Relaxed structures from a DFT study of GaMe3 adsorbed on amorphous SiO2 with 4.1 F per nm²

They can include metastable forms and reference structures, such as a clean host or a free molecule. Learned potentials proposed many of the starting structures, and made any amorphous part.

A slab (C3F6GaH15O54Si29), relaxed in r2SCAN+rVV10 with the first 34 atoms held:
108
Lattice="12.0481 0 0 -0.1842 12.0409 0 0 0 31" pbc="T T F"
H 6.495 8.504 5
H 1.397 2.37 5.221
H 5.891 4.253 5.189
H 11.44 11.547 5.236
O 0.269 11.591 5.618
O 0.771 2.226 5.933
O 8.161 3.645 6.092
H 10.633 4.226 6.212
Si 6.606 3.958 6.436
Si 6.571 8.685 6.449
Si 0.771 0.764 6.654
O 7.192 10.182 6.744
H 2.94 4.14 6.884
Si 9.444 3.98 7.027
O 5.941 2.668 7.147
O 7.549 7.546 7.092
O 5.076 8.57 7.086
O 2.237 0.405 7.21
O 6.488 5.182 7.481
O 9.145 0.083 7.704
O 11.695 0.874 7.784
O 9.067 5.368 7.81
O 3.884 10.753 7.875
O 9.703 2.679 7.951
Si 7.654 6.183 7.968
Si 7.948 10.878 8
Si 3.326 0.06 8.346
Si 10.2 1.178 8.301
Si 4.285 9.267 8.312
O 8.806 9.659 8.647
O 2.967 8.441 8.835
O 6.863 11.426 9.101
O 5.329 9.28 9.562
O 2.308 11.819 9.685
Si 3.009 4.294 8.332
O 2.983 5.887 8.49
O 4.469 1.166 8.659
Si 5.36 2.517 8.663
O 4.384 3.753 8.985
O 1.805 3.573 9.144
O 7.3 6.455 9.518
Si 2.846 7.031 9.59
O 6.534 2.621 9.79
O 10.348 1.09 9.9
Si 9.18 9.47 10.222
O 1.413 6.827 10.327
O 11.731 3.277 10.544
O 10.665 9.995 10.498
O 4.131 7.044 10.591
O 9.051 3.179 10.744
Si 1.298 3.307 10.662
O 9 7.954 10.736
Si 7.104 11.492 10.71
Si 10.459 2.36 10.909
Si 4.97 8.407 10.926
O 7.964 0.865 11.05
Si 7.62 2.44 10.977
Si 7.654 7.078 10.957
Si 1.992 0.285 11.131
O 8.149 10.345 11.099
O 1.948 1.917 11.217
O 0.308 11.801 11.33
O 6.406 7.962 11.52
O 1.695 4.574 11.624
O 5.852 11.361 11.733
Si 1.185 6.113 11.769
Si 11.423 10.585 11.794
O 3.994 9.27 11.88
O 7.957 5.918 12.031
H 4.701 5.095 12.316
O 0.261 9.334 12.317
O 2.722 11.61 12.259
O 10.726 1.815 12.394
O 11.715 6.118 12.362
O 7.143 2.8 12.484
O 1.946 7.152 12.791
O 10.383 11.23 12.876
Si 3.349 10.288 12.966
H 3.725 3.888 13.183
C 4.46 4.685 13.299
Si 1.139 8.475 13.376
Si 5.895 11.387 13.378
Si 10.29 0.688 13.455
F 9.242 4.246 13.529
Si 8.547 5.662 13.497
H 5.377 4.243 13.695
Si 7.412 1.905 13.822
O 6.213 0.838 13.943
O 8.767 1.023 13.856
Si 11.274 6.511 13.893
O 9.679 6.742 13.898
O 2.268 9.499 13.893
F 7.101 10.499 13.856
O 4.522 10.789 13.94
H 5.577 7.983 14.038
O 0.044 7.826 14.392
F 7.406 5.689 14.561
Ga 3.915 6.046 14.602
F 11.181 0.843 14.738
F 11.611 5.311 14.846
C 4.995 7.655 14.899
F 7.355 2.862 15.057
H 4.407 8.489 15.28
H 1.91 4.795 15.685
H 5.715 7.391 15.681
C 2.54 5.646 15.941
H 1.899 6.502 16.161
H 3.062 5.403 16.873

A slab (C3F6GaH15O54Si29), relaxed in r2SCAN+rVV10 with the first 34 atoms held:
108
Lattice="12.0481 0 0 -0.1842 12.0409 0 0 0 31" pbc="T T F"
H 6.495 8.504 5
H 1.397 2.37 5.221
H 5.891 4.253 5.189
H 11.44 11.547 5.236
O 0.269 11.591 5.618
O 0.771 2.226 5.933
O 8.161 3.645 6.092
H 10.633 4.226 6.212
Si 6.606 3.958 6.436
Si 6.571 8.685 6.449
Si 0.771 0.764 6.654
O 7.192 10.182 6.744
H 2.94 4.14 6.884
Si 9.444 3.98 7.027
O 5.941 2.668 7.147
O 7.549 7.546 7.092
O 5.076 8.57 7.086
O 2.237 0.405 7.21
O 6.488 5.182 7.481
O 9.145 0.083 7.704
O 11.695 0.874 7.784
O 9.067 5.368 7.81
O 3.884 10.753 7.875
O 9.703 2.679 7.951
Si 7.654 6.183 7.968
Si 7.948 10.878 8
Si 3.326 0.06 8.346
Si 10.2 1.178 8.301
Si 4.285 9.267 8.312
O 8.806 9.659 8.647
O 2.967 8.441 8.835
O 6.863 11.426 9.101
O 5.329 9.28 9.562
O 2.308 11.819 9.685
Si 3.013 4.297 8.33
O 3.009 5.892 8.475
O 4.471 1.164 8.659
Si 5.359 2.515 8.661
O 4.383 3.748 8.987
O 1.803 3.589 9.143
O 7.308 6.457 9.52
Si 2.846 7.027 9.581
O 6.537 2.622 9.784
O 10.347 1.096 9.901
Si 9.181 9.479 10.222
O 1.4 6.805 10.287
O 11.733 3.283 10.546
O 10.66 10.022 10.49
O 4.123 7.041 10.595
O 9.048 3.183 10.748
Si 1.303 3.316 10.663
O 9.005 7.963 10.741
Si 7.101 11.494 10.71
Si 10.46 2.368 10.908
Si 4.966 8.405 10.925
Si 7.616 2.442 10.975
Si 7.658 7.086 10.957
Si 2 0.292 11.133
O 7.96 0.868 11.053
O 8.145 10.347 11.1
O 1.955 1.924 11.209
O 0.315 11.814 11.342
O 6.402 7.956 11.522
O 1.702 4.582 11.624
Si 1.174 6.12 11.745
O 5.851 11.36 11.734
Si 11.412 10.606 11.794
O 3.987 9.28 11.863
O 7.977 5.926 12.033
O 11.704 6.105 12.349
O 0.227 9.347 12.324
O 2.738 11.623 12.26
O 10.725 1.83 12.397
O 7.115 2.811 12.475
O 1.918 7.183 12.737
O 10.366 11.251 12.869
H 4.665 4.333 12.98
Si 3.35 10.288 12.963
Si 1.129 8.484 13.357
Si 5.894 11.381 13.378
Si 10.275 0.706 13.454
F 9.244 4.209 13.513
Si 8.57 5.633 13.486
O 8.75 1.045 13.845
Si 7.387 1.914 13.813
H 4.453 7.443 13.768
O 6.199 0.836 13.94
H 3.199 4.17 13.931
Si 11.304 6.491 13.891
O 9.702 6.686 13.942
O 2.253 9.513 13.877
F 7.11 10.508 13.859
O 4.533 10.761 13.942
C 4.291 4.113 13.983
H 4.549 3.085 14.244
O 0.051 7.819 14.385
F 7.406 5.647 14.541
F 11.155 0.855 14.745
F 11.71 5.299 14.833
C 4.755 7.334 14.81
H 5.704 7.855 14.959
F 7.333 2.871 15.05
Ga 4.913 5.436 15.299
H 4.013 7.842 15.432
H 5.909 3.935 17.124
C 5.436 4.917 17.11
H 6.114 5.643 17.561
H 4.546 4.864 17.743

A slab (C3F6GaH15O54Si29), relaxed in r2SCAN+rVV10 with the first 34 atoms held:
108
Lattice="12.0481 0 0 -0.1842 12.0409 0 0 0 31" pbc="T T F"
H 6.495 8.504 5
H 1.397 2.37 5.221
H 5.891 4.253 5.189
H 11.44 11.547 5.236
O 0.269 11.591 5.618
O 0.771 2.226 5.933
O 8.161 3.645 6.092
H 10.633 4.226 6.212
Si 6.606 3.958 6.436
Si 6.571 8.685 6.449
Si 0.771 0.764 6.654
O 7.192 10.182 6.744
H 2.94 4.14 6.884
Si 9.444 3.98 7.027
O 5.941 2.668 7.147
O 7.549 7.546 7.092
O 5.076 8.57 7.086
O 2.237 0.405 7.21
O 6.488 5.182 7.481
O 9.145 0.083 7.704
O 11.695 0.874 7.784
O 9.067 5.368 7.81
O 3.884 10.753 7.875
O 9.703 2.679 7.951
Si 7.654 6.183 7.968
Si 7.948 10.878 8
Si 3.326 0.06 8.346
Si 10.2 1.178 8.301
Si 4.285 9.267 8.312
O 8.806 9.659 8.647
O 2.967 8.441 8.835
O 6.863 11.426 9.101
O 5.329 9.28 9.562
O 2.308 11.819 9.685
Si 3.012 4.296 8.33
O 3.004 5.89 8.475
O 4.47 1.164 8.659
Si 5.359 2.516 8.662
O 4.384 3.749 8.987
O 1.803 3.583 9.141
O 7.31 6.453 9.521
Si 2.846 7.026 9.581
O 6.537 2.623 9.784
O 10.346 1.095 9.901
Si 9.181 9.48 10.222
O 1.402 6.808 10.29
O 11.734 3.281 10.543
O 10.661 10.019 10.495
O 4.125 7.04 10.591
O 9.049 3.184 10.747
Si 1.303 3.313 10.661
O 9.005 7.963 10.741
Si 7.101 11.496 10.71
Si 10.46 2.367 10.908
Si 4.967 8.403 10.924
Si 7.616 2.444 10.975
Si 7.661 7.085 10.958
Si 1.999 0.29 11.133
O 7.96 0.87 11.053
O 8.144 10.348 11.099
O 1.955 1.922 11.21
O 0.314 11.813 11.342
O 6.404 7.953 11.52
O 1.701 4.582 11.619
Si 1.18 6.12 11.747
O 5.85 11.364 11.735
Si 11.413 10.605 11.798
O 3.997 9.273 11.875
O 7.979 5.93 12.039
O 0.232 9.348 12.329
O 2.737 11.617 12.257
O 10.725 1.831 12.397
O 11.711 6.107 12.353
O 7.119 2.815 12.475
O 1.927 7.181 12.74
H 4.647 4.793 12.809
O 10.367 11.251 12.872
Si 3.354 10.288 12.965
Si 1.136 8.482 13.359
Si 5.894 11.39 13.379
Si 10.276 0.707 13.455
F 9.243 4.216 13.522
Si 8.575 5.642 13.492
O 8.751 1.047 13.848
Si 7.391 1.92 13.814
H 3.242 4.417 13.796
C 4.337 4.415 13.787
O 6.198 0.846 13.939
H 4.649 3.373 13.88
Si 11.312 6.491 13.895
O 9.711 6.692 13.942
O 2.261 9.509 13.881
F 7.11 10.516 13.859
O 4.531 10.773 13.944
H 5.151 7.756 13.989
O 0.062 7.817 14.39
F 7.418 5.668 14.555
F 11.157 0.858 14.745
F 11.713 5.298 14.837
F 7.334 2.88 15.049
C 4.953 7.492 15.03
Ga 4.959 5.541 15.273
H 3.983 7.918 15.3
H 5.703 7.98 15.655
H 5.349 3.685 17.021
C 5.353 4.775 17.03
H 6.333 5.113 17.374
H 4.622 5.117 17.768

A slab (C3F6GaH15O54Si29), relaxed in r2SCAN+rVV10 with the first 34 atoms held:
108
Lattice="12.0481 0 0 -0.1842 12.0409 0 0 0 31" pbc="T T F"
H 6.495 8.504 5
H 1.397 2.37 5.221
H 5.891 4.253 5.189
H 11.44 11.547 5.236
O 0.269 11.591 5.618
O 0.771 2.226 5.933
O 8.161 3.645 6.092
H 10.633 4.226 6.212
Si 6.606 3.958 6.436
Si 6.571 8.685 6.449
Si 0.771 0.764 6.654
O 7.192 10.182 6.744
H 2.94 4.14 6.884
Si 9.444 3.98 7.027
O 5.941 2.668 7.147
O 7.549 7.546 7.092
O 5.076 8.57 7.086
O 2.237 0.405 7.21
O 6.488 5.182 7.481
O 9.145 0.083 7.704
O 11.695 0.874 7.784
O 9.067 5.368 7.81
O 3.884 10.753 7.875
O 9.703 2.679 7.951
Si 7.654 6.183 7.968
Si 7.948 10.878 8
Si 3.326 0.06 8.346
Si 10.2 1.178 8.301
Si 4.285 9.267 8.312
O 8.806 9.659 8.647
O 2.967 8.441 8.835
O 6.863 11.426 9.101
O 5.329 9.28 9.562
O 2.308 11.819 9.685
Si 3.012 4.295 8.33
O 3.003 5.89 8.476
O 4.471 1.164 8.658
Si 5.359 2.516 8.662
O 4.384 3.75 8.986
O 1.804 3.581 9.14
O 7.31 6.453 9.521
Si 2.846 7.026 9.58
O 6.537 2.621 9.784
O 10.346 1.094 9.901
Si 9.18 9.479 10.222
O 1.401 6.81 10.29
O 11.733 3.279 10.541
O 10.66 10.018 10.496
O 4.125 7.04 10.591
O 9.049 3.184 10.745
Si 1.302 3.312 10.66
O 9.005 7.962 10.74
Si 7.101 11.496 10.71
Si 10.459 2.366 10.907
Si 4.967 8.402 10.924
Si 7.617 2.444 10.975
Si 7.661 7.084 10.957
Si 1.998 0.29 11.133
O 7.96 0.869 11.054
O 8.143 10.347 11.099
O 1.955 1.922 11.211
O 0.313 11.814 11.341
O 6.404 7.952 11.521
O 1.697 4.582 11.618
Si 1.178 6.121 11.746
O 5.85 11.365 11.734
Si 11.413 10.606 11.798
O 3.999 9.271 11.878
O 7.98 5.929 12.039
O 0.233 9.35 12.33
O 2.736 11.615 12.257
O 10.724 1.832 12.396
O 11.709 6.109 12.352
O 7.123 2.816 12.475
O 1.925 7.182 12.74
H 4.682 4.887 12.755
O 10.367 11.253 12.873
Si 3.354 10.288 12.965
Si 1.136 8.483 13.36
Si 5.894 11.391 13.379
Si 10.276 0.709 13.456
F 9.245 4.218 13.523
Si 8.576 5.644 13.492
H 3.275 4.458 13.718
C 4.369 4.474 13.717
Si 7.392 1.922 13.815
H 4.698 3.436 13.78
O 6.199 0.848 13.938
O 8.753 1.05 13.852
Si 11.312 6.494 13.895
O 9.71 6.695 13.942
O 2.263 9.507 13.882
F 7.11 10.517 13.858
O 4.531 10.775 13.944
H 5.244 7.822 14.063
O 0.061 7.819 14.39
F 7.421 5.671 14.556
F 11.16 0.86 14.744
F 11.712 5.3 14.836
F 7.331 2.884 15.048
C 4.981 7.512 15.077
Ga 4.962 5.555 15.248
H 3.998 7.933 15.305
H 5.693 7.969 15.767
H 5.116 3.652 16.982
C 5.318 4.723 16.983
H 6.368 4.868 17.249
H 4.722 5.19 17.771
